Relaxed crystal structures

Cs2ThSe3 (P21/m), relaxed in HSEsol:
{"group": "P2_1/m", "cell": {"a": 8.721, "b": 4.405, "c": 11.572, "beta": 94.85}, "sites": [["Cs", "2e", 0.076, 0.25, 0.149], ["Cs", "2e", 0.7584, 0.25, 0.5175], ["Th", "2e", 0.4131, 0.25, 0.8336], ["Se", "2e", 0.1381, 0.25, 0.6996], ["Se", "2e", 0.4528, 0.25, 0.287], ["Se", "2e", 0.6839, 0.25, 0.0149]]}

Cs24Th11TiSe36 (Cm), relaxed in HSEsol:
{"group": "Cm", "cell": {"a": 17.436, "b": 26.176, "c": 11.543, "beta": 95.06}, "sites": [["Ti", "2a", 0.2054, 0, 0.8352], ["Th", "4b", 0.2055, 0.1609, 0.8351], ["Th", "4b", 0.2066, 0.3312, 0.8324], ["Th", "2a", 0.207, 0.5, 0.833], ["Th", "4b", 0.2943, 0.0814, 0.1633], ["Th", "4b", 0.2931, 0.2486, 0.1661], ["Th", "4b", 0.2936, 0.4161, 0.1672], ["Cs", "2a", 0.0396, 0, 0.1508], ["Cs", "4b", 0.0383, 0.1655, 0.149], ["Cs", "4b", 0.0382, 0.3332, 0.1472], ["Cs", "2a", 0.0375, 0.5, 0.1453], ["Cs", "2a", 0.3792, 0, 0.5207], ["Cs", "4b", 0.3787, 0.1646, 0.5172], ["Cs", "4b", 0.3787, 0.3317, 0.519], ["Cs", "2a", 0.3776, 0.5, 0.518], ["Cs", "4b", 0.4607, 0.0823, 0.8497], ["Cs", "4b", 0.4615, 0.2508, 0.8491], ["Cs", "4b", 0.463, 0.4184, 0.8554], ["Cs", "4b", 0.1247, 0.0803, 0.4869], ["Cs", "4b", 0.1193, 0.2482, 0.4817], ["Cs", "4b", 0.1202, 0.4161, 0.4805], ["Se", "2a", 0.0876, 0, 0.7238], ["Se", "4b", 0.0677, 0.1631, 0.6988], ["Se", "4b", 0.0686, 0.3327, 0.6986], ["Se", "2a", 0.0698, 0.5, 0.6979], ["Se", "2a", 0.2268, 0, 0.2905], ["Se", "4b", 0.2259, 0.1651, 0.2867], ["Se", "4b", 0.2261, 0.3325, 0.2872], ["Se", "2a", 0.2262, 0.5, 0.2875], ["Se", "2a", 0.3378, 0, 0.0069], ["Se", "4b", 0.3423, 0.1657, 0.013], ["Se", "4b", 0.3422, 0.3327, 0.0145], ["Se", "2a", 0.3423, 0.5, 0.0159], ["Se", "4b", 0.4318, 0.0827, 0.2998], ["Se", "4b", 0.431, 0.2494, 0.3006], ["Se", "4b", 0.431, 0.4167, 0.3035], ["Se", "4b", 0.2693, 0.0722, 0.7269], ["Se", "4b", 0.272, 0.2459, 0.7131], ["Se", "4b", 0.2747, 0.4158, 0.7131], ["Se", "4b", 0.1602, 0.0757, 0.9806], ["Se", "4b", 0.1577, 0.2475, 0.9839], ["Se", "4b", 0.1586, 0.4158, 0.9839]]}

Cs16PbTh7Se24 (Cm), relaxed in HSE06:
{"group": "Cm", "cell": {"a": 17.676, "b": 17.965, "c": 11.704, "beta": 94.98}, "sites": [["Pb", "2a", 0.2251, 0, 0.8098], ["Th", "4b", 0.2042, 0.2507, 0.8386], ["Th", "2a", 0.2076, 0.5, 0.8334], ["Th", "4b", 0.2832, 0.1289, 0.1633], ["Th", "4b", 0.2937, 0.3759, 0.1662], ["Cs", "2a", 0.0388, 0, 0.1381], ["Cs", "4b", 0.0361, 0.2535, 0.1574], ["Cs", "2a", 0.038, 0.5, 0.1456], ["Cs", "2a", 0.3777, 0, 0.5104], ["Cs", "4b", 0.3809, 0.248, 0.5125], ["Cs", "2a", 0.3733, 0.5, 0.5139], ["Cs", "4b", 0.4639, 0.1262, 0.8533], ["Cs", "4b", 0.4632, 0.3726, 0.8529], ["Cs", "4b", 0.1217, 0.1236, 0.4853], ["Cs", "4b", 0.1208, 0.3761, 0.4852], ["Se", "2a", 0.0848, 0, 0.725], ["Se", "4b", 0.0696, 0.2502, 0.6975], ["Se", "2a", 0.0695, 0.5, 0.7025], ["Se", "2a", 0.2226, 0, 0.2828], ["Se", "4b", 0.227, 0.2538, 0.2907], ["Se", "2a", 0.2257, 0.5, 0.2849], ["Se", "2a", 0.3243, 0, 0.0014], ["Se", "4b", 0.3403, 0.2513, 0.0167], ["Se", "2a", 0.3414, 0.5, 0.0156], ["Se", "4b", 0.4235, 0.1206, 0.2885], ["Se", "4b", 0.4303, 0.377, 0.3006], ["Se", "4b", 0.2772, 0.1264, 0.7118], ["Se", "4b", 0.2733, 0.3747, 0.7156], ["Se", "4b", 0.153, 0.1413, 0.9935], ["Se", "4b", 0.1591, 0.3773, 0.9855]]}

Cs24Th11PoSe36 (Cm), relaxed in HSEsol:
{"group": "Cm", "cell": {"a": 17.445, "b": 26.375, "c": 11.577, "beta": 94.88}, "sites": [["Po", "2a", 0.2033, 0, 0.8286], ["Th", "4b", 0.2053, 0.1652, 0.8352], ["Th", "4b", 0.2067, 0.3328, 0.8332], ["Th", "2a", 0.2071, 0.5, 0.8335], ["Th", "4b", 0.2948, 0.0823, 0.1651], ["Th", "4b", 0.2933, 0.2494, 0.1659], ["Th", "4b", 0.2935, 0.4164, 0.1663], ["Cs", "2a", 0.0392, 0, 0.1496], ["Cs", "4b", 0.0378, 0.167, 0.1495], ["Cs", "4b", 0.038, 0.3335, 0.1482], ["Cs", "2a", 0.0387, 0.5, 0.1512], ["Cs", "2a", 0.38, 0, 0.5178], ["Cs", "4b", 0.3784, 0.1663, 0.5165], ["Cs", "4b", 0.3789, 0.3328, 0.5175], ["Cs", "2a", 0.379, 0.5, 0.5158], ["Cs", "4b", 0.4611, 0.0824, 0.8503], ["Cs", "4b", 0.4616, 0.2501, 0.8499], ["Cs", "4b", 0.4624, 0.417, 0.8532], ["Cs", "4b", 0.1222, 0.0839, 0.4802], ["Cs", "4b", 0.1201, 0.2498, 0.4827], ["Cs", "4b", 0.1208, 0.4164, 0.4823], ["Se", "2a", 0.0729, 0, 0.6987], ["Se", "4b", 0.0684, 0.1656, 0.6992], ["Se", "4b", 0.069, 0.3334, 0.6998], ["Se", "2a", 0.07, 0.5, 0.699], ["Se", "2a", 0.227, 0, 0.2881], ["Se", "4b", 0.2264, 0.1663, 0.2856], ["Se", "4b", 0.2265, 0.3331, 0.2864], ["Se", "2a", 0.2274, 0.5, 0.2878], ["Se", "2a", 0.3449, 0, 0.0184], ["Se", "4b", 0.342, 0.1665, 0.0136], ["Se", "4b", 0.342, 0.3331, 0.0146], ["Se", "2a", 0.3422, 0.5, 0.0153], ["Se", "4b", 0.4315, 0.0838, 0.3018], ["Se", "4b", 0.4308, 0.2496, 0.3006], ["Se", "4b", 0.431, 0.4166, 0.3009], ["Se", "4b", 0.2711, 0.0801, 0.7126], ["Se", "4b", 0.2726, 0.2486, 0.7134], ["Se", "4b", 0.2744, 0.4164, 0.7132], ["Se", "4b", 0.1574, 0.0828, 0.9856], ["Se", "4b", 0.1579, 0.2497, 0.9846], ["Se", "4b", 0.1585, 0.4165, 0.9846]]}

Cs24PdTh12Se35 (Cm), relaxed in HSEsol:
{"group": "Cm", "cell": {"a": 17.476, "b": 26.421, "c": 11.547, "beta": 94.88}, "sites": [["Th", "2a", 0.207, 0, 0.8382], ["Th", "4b", 0.2073, 0.1666, 0.8356], ["Th", "4b", 0.2072, 0.3331, 0.8351], ["Th", "2a", 0.2075, 0.5, 0.835], ["Th", "4b", 0.2928, 0.0818, 0.1664], ["Th", "4b", 0.2938, 0.2494, 0.1685], ["Th", "4b", 0.2941, 0.4164, 0.1686], ["Cs", "2a", 0.038, 0, 0.1509], ["Cs", "4b", 0.0384, 0.167, 0.1516], ["Cs", "4b", 0.0383, 0.3333, 0.1507], ["Cs", "2a", 0.0411, 0.5, 0.1486], ["Cs", "2a", 0.3799, 0, 0.5194], ["Cs", "4b", 0.3803, 0.1653, 0.5182], ["Cs", "4b", 0.3802, 0.333, 0.5199], ["Cs", "2a", 0.3805, 0.5, 0.5198], ["Cs", "4b", 0.4638, 0.0836, 0.8545], ["Cs", "4b", 0.4624, 0.25, 0.8526], ["Cs", "4b", 0.4622, 0.4164, 0.8528], ["Cs", "4b", 0.1215, 0.0832, 0.485], ["Cs", "4b", 0.1213, 0.25, 0.4839], ["Cs", "4b", 0.1207, 0.4168, 0.4834], ["Se", "2a", 0.0699, 0, 0.7034], ["Se", "4b", 0.0699, 0.1668, 0.7015], ["Se", "4b", 0.0694, 0.3336, 0.7016], ["Se", "2a", 0.0695, 0.5, 0.7023], ["Se", "2a", 0.2255, 0, 0.2916], ["Se", "4b", 0.2272, 0.1657, 0.2883], ["Se", "4b", 0.227, 0.3331, 0.2889], ["Se", "2a", 0.2273, 0.5, 0.2893], ["Pd", "2a", 0.3385, 0, 0.0157], ["Se", "4b", 0.3422, 0.1664, 0.0168], ["Se", "4b", 0.3423, 0.3331, 0.0168], ["Se", "2a", 0.3423, 0.5, 0.0168], ["Se", "4b", 0.4315, 0.0818, 0.2976], ["Se", "4b", 0.4312, 0.2496, 0.3027], ["Se", "4b", 0.4315, 0.4165, 0.3025], ["Se", "4b", 0.2756, 0.0828, 0.7176], ["Se", "4b", 0.274, 0.2499, 0.7143], ["Se", "4b", 0.2739, 0.4166, 0.7142], ["Se", "4b", 0.1574, 0.0838, 0.9871], ["Se", "4b", 0.1586, 0.25, 0.987], ["Se", "4b", 0.1592, 0.4166, 0.9868]]}

Cs23AlTh12Se36 (Cm), relaxed in HSEsol:
{"group": "Cm", "cell": {"a": 17.469, "b": 26.338, "c": 11.632, "beta": 94.87}, "sites": [["Th", "2a", 0.2066, 0, 0.8336], ["Th", "4b", 0.2068, 0.1673, 0.8378], ["Th", "4b", 0.21, 0.3333, 0.8376], ["Th", "2a", 0.2153, 0.5, 0.8394], ["Th", "4b", 0.2939, 0.0836, 0.1602], ["Th", "4b", 0.2961, 0.2495, 0.1707], ["Th", "4b", 0.2972, 0.4163, 0.1716], ["Cs", "2a", 0.0436, 0, 0.1631], ["Cs", "4b", 0.0396, 0.1689, 0.1557], ["Cs", "4b", 0.0409, 0.3363, 0.1513], ["Cs", "2a", 0.0435, 0.5, 0.1369], ["Al", "2a", 0.3815, 0, 0.4167], ["Cs", "4b", 0.3802, 0.1569, 0.5215], ["Cs", "4b", 0.3823, 0.3308, 0.5217], ["Cs", "2a", 0.3818, 0.5, 0.5214], ["Cs", "4b", 0.4618, 0.08, 0.8356], ["Cs", "4b", 0.4641, 0.2489, 0.8534], ["Cs", "4b", 0.4648, 0.4162, 0.8565], ["Cs", "4b", 0.126, 0.0831, 0.4891], ["Cs", "4b", 0.1235, 0.25, 0.487], ["Cs", "4b", 0.1219, 0.4184, 0.4893], ["Se", "2a", 0.0689, 0, 0.7019], ["Se", "4b", 0.0703, 0.1671, 0.7031], ["Se", "4b", 0.0732, 0.3331, 0.7032], ["Se", "2a", 0.0809, 0.5, 0.7071], ["Se", "2a", 0.2414, 0, 0.2996], ["Se", "4b", 0.2293, 0.1648, 0.2877], ["Se", "4b", 0.2291, 0.3329, 0.2908], ["Se", "2a", 0.2284, 0.5, 0.2889], ["Se", "2a", 0.3431, 0, 0.0132], ["Se", "4b", 0.3447, 0.1666, 0.0166], ["Se", "4b", 0.3452, 0.3325, 0.0204], ["Se", "2a", 0.349, 0.5, 0.024], ["Se", "4b", 0.4318, 0.0756, 0.2995], ["Se", "4b", 0.4328, 0.2455, 0.3058], ["Se", "4b", 0.4341, 0.4155, 0.3063], ["Se", "4b", 0.2713, 0.0844, 0.72], ["Se", "4b", 0.276, 0.2493, 0.7177], ["Se", "4b", 0.2789, 0.4155, 0.7174], ["Se", "4b", 0.158, 0.0829, 0.9899], ["Se", "4b", 0.1601, 0.2508, 0.991], ["Se", "4b", 0.1633, 0.4166, 0.9889]]}

Cs23AlTh12Se36 (Cm), relaxed in HSE06:
{"group": "Cm", "cell": {"a": 17.803, "b": 26.625, "c": 11.706, "beta": 95.22}, "sites": [["Th", "2a", 0.2066, 0, 0.8336], ["Th", "4b", 0.2069, 0.1659, 0.8333], ["Th", "4b", 0.2055, 0.3325, 0.8357], ["Th", "2a", 0.2035, 0.5, 0.8364], ["Th", "4b", 0.2938, 0.0829, 0.1661], ["Th", "4b", 0.2937, 0.2501, 0.1668], ["Th", "4b", 0.2834, 0.4165, 0.1666], ["Al", "2a", 0.9687, 0, 0.1744], ["Cs", "4b", 0.0397, 0.1575, 0.1515], ["Cs", "4b", 0.0363, 0.33, 0.1528], ["Cs", "2a", 0.0337, 0.5, 0.1509], ["Cs", "2a", 0.3788, 0, 0.515], ["Cs", "4b", 0.3792, 0.1683, 0.5164], ["Cs", "4b", 0.3794, 0.3364, 0.5212], ["Cs", "2a", 0.3749, 0.5, 0.5279], ["Cs", "4b", 0.4598, 0.0843, 0.85], ["Cs", "4b", 0.4623, 0.2526, 0.8525], ["Cs", "4b", 0.4674, 0.4219, 0.868], ["Cs", "4b", 0.1223, 0.0809, 0.4784], ["Cs", "4b", 0.1203, 0.2483, 0.4853], ["Cs", "4b", 0.1186, 0.4159, 0.4866], ["Se", "2a", 0.071, 0, 0.6985], ["Se", "4b", 0.0698, 0.1643, 0.7022], ["Se", "4b", 0.0694, 0.3323, 0.7029], ["Se", "2a", 0.0691, 0.5, 0.7028], ["Se", "2a", 0.2297, 0, 0.2844], ["Se", "4b", 0.228, 0.1671, 0.2862], ["Se", "4b", 0.2257, 0.3332, 0.2901], ["Se", "2a", 0.2212, 0.5, 0.2893], ["Se", "2a", 0.3419, 0, 0.0147], ["Se", "4b", 0.3418, 0.168, 0.0161], ["Se", "4b", 0.3383, 0.3355, 0.0191], ["Se", "2a", 0.3374, 0.5, 0.0257], ["Se", "4b", 0.4304, 0.0849, 0.2998], ["Se", "4b", 0.4301, 0.2552, 0.2999], ["Se", "4b", 0.4255, 0.4258, 0.294], ["Se", "4b", 0.2732, 0.0834, 0.7118], ["Se", "4b", 0.2733, 0.251, 0.7151], ["Se", "4b", 0.273, 0.4175, 0.7211], ["Se", "4b", 0.1632, 0.0838, 0.9829], ["Se", "4b", 0.1591, 0.2494, 0.9862], ["Se", "4b", 0.1543, 0.4163, 0.9858]]}
